Relaxed point defects in ScHf2N2 (Immm)

Each is one defect in a periodic cell, named by the atoms that it adds and removes. Nearby atoms may have rearranged, and its site needn't be the most stable one. Unless it was free, the lattice is the bulk crystal's, which may come from another functional.

Ni in place of one Hf atom (Hf19N20NiSc10, net moment 0.8 μB), relaxed in r2SCAN:
50
Lattice="-3.2463 8.8859 0 -4.8695 -6.6644 -4.8682 -8.1159 -2.2215 4.8682" pbc="T T T"
Sc -8.11 2.225 -4.845
N -6.528 -6.658 -3.236
N -6.491 -2.217 -3.224
N -6.446 2.225 -3.237
Hf -6.457 -4.47 -3.103
Hf -9.71 0.034 -3.115
Hf -6.515 0.034 -3.106
Hf -6.522 4.414 -3.106
Hf -8.098 -6.659 -1.758
Hf -11.36 -2.215 -1.752
Hf -4.875 2.226 -1.758
Hf -8.113 -2.245 -1.735
Hf -4.864 -2.192 -1.736
Ni -8.114 2.213 -1.701
N -8.08 -4.459 -1.623
N -11.363 -4.445 -1.618
N -4.863 -4.438 -1.628
N -11.323 0.017 -1.634
N -8.116 0 -1.634
N -4.899 0.023 -1.628
N -4.897 4.431 -1.633
Sc -12.989 -4.431 0.012
Sc -9.738 -4.447 0.007
Sc -12.945 -0.002 -0.033
Sc -9.715 0.041 0
Sc -6.509 0.046 0.003
Sc -3.274 0.007 -0.031
Sc -9.709 4.401 0.006
Sc -6.5 4.417 0.005
Sc -3.241 4.44 0.014
N -11.367 -4.461 1.626
N -11.359 0.002 1.614
N -8.112 0.01 1.613
N -4.862 0.007 1.616
N -11.356 4.444 1.627
N -8.105 4.437 1.595
N -4.857 4.466 1.626
Hf -11.346 -2.223 1.739
Hf -8.111 -2.23 1.747
Hf -8.108 2.227 1.739
Hf -4.877 2.231 1.748
Hf -8.118 6.672 1.743
Hf -11.343 2.226 1.751
Hf -9.74 -4.439 3.12
Hf -9.737 -0.003 3.124
Hf -6.485 -0.002 3.122
Hf -9.725 4.451 3.127
N -9.731 -2.216 3.264
N -9.733 2.221 3.25
N -9.731 6.67 3.261

Ni in place of one N atom (Hf20N19NiSc10), relaxed in r2SCAN:
50
Lattice="-3.2463 8.8859 0 -4.8695 -6.6644 -4.8682 -8.1159 -2.2215 4.8682" pbc="T T T"
Ni -6.496 2.221 -3.404
N -6.546 -6.675 -3.249
N -6.499 -2.28 -3.234
Hf -6.477 -4.467 -3.121
Hf -3.248 -4.315 -3.098
Hf -6.498 -0.126 -3.097
Hf -9.715 0.002 -3.146
Hf -8.12 -6.666 -1.751
Hf -11.356 -2.219 -1.752
Hf -8.125 -2.245 -1.74
Hf -4.873 -2.226 -1.721
N -11.327 -0.009 -1.67
N -8.129 -4.457 -1.622
N -11.363 -4.443 -1.639
N -8.13 -0.019 -1.602
N -4.861 -0.002 -1.6
Hf -8.193 2.216 -1.641
Hf -4.795 2.23 -1.649
N -8.132 4.441 -1.596
N -4.847 4.463 -1.613
Sc -12.833 0 -0.099
Sc -0.15 -0.004 -0.099
Sc -12.988 -4.441 0.012
Sc -9.735 -4.408 0.005
Sc -6.501 -4.419 0.018
Sc -9.726 -0.022 0.002
Sc -6.496 -0.028 0.011
Sc -3.259 -0.012 0.005
Sc -3.241 4.429 0.011
Sc -6.489 4.464 0.001
N -11.359 -4.382 1.63
N -11.308 0.014 1.617
N -8.103 0.007 1.637
N -4.883 0.003 1.636
N -11.348 4.447 1.627
N -8.121 4.436 1.638
N -4.873 4.431 1.62
Hf -11.39 -2.195 1.729
Hf -8.109 -2.217 1.723
Hf -11.368 2.223 1.743
Hf -8.119 6.663 1.718
Hf -8.112 2.224 1.759
Hf -4.876 2.215 1.752
Hf -9.731 -4.426 3.12
Hf -9.735 0.006 3.119
N -9.776 -2.211 3.206
N -6.491 -2.222 3.206
Hf -6.493 -0.029 3.191
N -9.727 2.23 3.231
Hf -9.738 4.47 3.178
